Relaxed crystal structures

CsMoO3(IO3) (Pna21), relaxed in r2SCAN:
{"group": "Pna2_1", "cell": {"a": 7.921, "b": 10.497, "c": 7.444}, "sites": [["Cs", "4a", 0.014, 0.1228, 0], ["Mo", "4a", 0.0061, 0.4721, 0.2304], ["I", "4a", 0.2259, 0.7391, 0.0566], ["O", "4a", 0.0573, 0.5099, 0.9681], ["O", "4a", 0.0722, 0.158, 0.5453], ["O", "4a", 0.1403, 0.6544, 0.2539], ["O", "4a", 0.139, 0.6419, 0.6703], ["O", "4a", 0.1893, 0.3862, 0.2621], ["O", "4a", 0.2161, 0.3832, 0.6764]]}

RbMoO3(IO3) (Pna21), relaxed in r2SCAN:
{"group": "Pna2_1", "cell": {"a": 7.744, "b": 10.312, "c": 7.381}, "sites": [["Rb", "4a", 0.0199, 0.1193, 0], ["Mo", "4a", 0.0073, 0.4698, 0.2328], ["I", "4a", 0.222, 0.7406, 0.0675], ["O", "4a", 0.0612, 0.5182, 0.9745], ["O", "4a", 0.0717, 0.1555, 0.5616], ["O", "4a", 0.136, 0.6596, 0.2703], ["O", "4a", 0.1319, 0.6515, 0.6687], ["O", "4a", 0.2016, 0.3917, 0.2656], ["O", "4a", 0.2191, 0.3899, 0.6838]]}

CsWO3(IO3) (Pna21), relaxed in r2SCAN:
{"group": "Pna2_1", "cell": {"a": 7.902, "b": 10.539, "c": 7.406}, "sites": [["Cs", "4a", 0.0063, 0.1267, 0], ["W", "4a", 0.0044, 0.4745, 0.2185], ["I", "4a", 0.2341, 0.7388, 0.0472], ["O", "4a", 0.0567, 0.5015, 0.9648], ["O", "4a", 0.065, 0.1568, 0.5358], ["O", "4a", 0.1472, 0.6523, 0.2443], ["O", "4a", 0.1487, 0.64, 0.6756], ["O", "4a", 0.1836, 0.3831, 0.2649], ["O", "4a", 0.2062, 0.3799, 0.674]]}

NbOCl3 (P-421m), relaxed in r2SCAN:
{"group": "P-42_1m", "cell": {"a": 11.241, "c": 3.905}, "sites": [["Nb", "4e", 0.1238, 0.6238, 0.2995], ["O", "4e", 0.1128, 0.6128, 0.7514], ["Cl", "4e", 0.3983, 0.8983, 0.7623], ["Cl", "8f", 0.325, 0.6025, 0.2455]]}

Ta2O3Cl4 (Pnma), relaxed in r2SCAN:
{"group": "Pnma", "cell": {"a": 12.311, "b": 3.804, "c": 18.289}, "sites": [["Ta", "4c", 0.0805, 0.25, 0.1696], ["Ta", "4c", 0.2647, 0.25, 0.3345], ["O", "4c", 0.1706, 0.25, 0.2531], ["O", "4c", 0.2165, 0.25, 0.8359], ["O", "4c", 0.4383, 0.25, 0.6678], ["Cl", "4c", 0.1388, 0.25, 0.4261], ["Cl", "4c", 0.2111, 0.25, 0.0813], ["Cl", "4c", 0.42, 0.25, 0.2414], ["Cl", "4c", 0.4252, 0.25, 0.4234]]}

Nb2O3BrCl3 (Pna21), relaxed in r2SCAN:
{"group": "Pna2_1", "cell": {"a": 12.664, "b": 18.182, "c": 3.896}, "sites": [["Nb", "4a", 0.2316, 0.3324, 0.2996], ["Nb", "4a", 0.9174, 0.3294, 0.3], ["O", "4a", 0.2167, 0.3332, 0.7552], ["O", "4a", 0.9322, 0.3304, 0.7555], ["O", "4a", 0.3255, 0.2521, 0.2561], ["Cl", "4a", 0.3489, 0.4277, 0.2468], ["Cl", "4a", 0.7978, 0.4233, 0.2468], ["Cl", "4a", 0.0728, 0.4187, 0.2437], ["Br", "4a", 0.0762, 0.2301, 0.2389]]}

Nb2O3BrCl3 (Pna21), no spin, relaxed in r2SCAN:
{"group": "Pna2_1", "cell": {"a": 12.205, "b": 18.321, "c": 3.893}, "sites": [["Nb", "4a", 0.2461, 0.337, 0.298], ["Nb", "4a", 0.9266, 0.3296, 0.2997], ["O", "4a", 0.2315, 0.3388, 0.755], ["O", "4a", 0.9417, 0.3315, 0.7555], ["O", "4a", 0.3392, 0.2549, 0.2559], ["Br", "4a", 0.3804, 0.4352, 0.247], ["Cl", "4a", 0.7949, 0.418, 0.247], ["Cl", "4a", 0.0819, 0.423, 0.2446], ["Cl", "4a", 0.0904, 0.2436, 0.2406]]}

Nb2O3BrCl3 (Pna21), no spin, relaxed in r2SCAN:
{"group": "Pna2_1", "cell": {"a": 12.242, "b": 18.877, "c": 3.901}, "sites": [["Nb", "4a", 0.2493, 0.3357, 0.2998], ["Nb", "4a", 0.9228, 0.329, 0.2997], ["O", "4a", 0.2344, 0.3366, 0.7544], ["O", "4a", 0.9374, 0.3308, 0.7543], ["O", "4a", 0.3397, 0.255, 0.2528], ["Cl", "4a", 0.3745, 0.4251, 0.2474], ["Cl", "4a", 0.7883, 0.4126, 0.2468], ["Br", "4a", 0.0814, 0.4286, 0.2408], ["Cl", "4a", 0.0898, 0.2483, 0.2397]]}

Nb2O3BrCl3 (Pna21), relaxed in r2SCAN:
{"group": "Pna2_1", "cell": {"a": 12.224, "b": 18.709, "c": 3.892}, "sites": [["Nb", "4a", 0.2392, 0.3329, 0.2997], ["Nb", "4a", 0.9201, 0.33, 0.2994], ["O", "4a", 0.2238, 0.3345, 0.7559], ["O", "4a", 0.9346, 0.3319, 0.7564], ["O", "4a", 0.3318, 0.2528, 0.2569], ["Cl", "4a", 0.3646, 0.4235, 0.2476], ["Br", "4a", 0.7801, 0.4222, 0.2484], ["Cl", "4a", 0.0772, 0.4195, 0.2456], ["Cl", "4a", 0.0819, 0.2436, 0.2414]]}
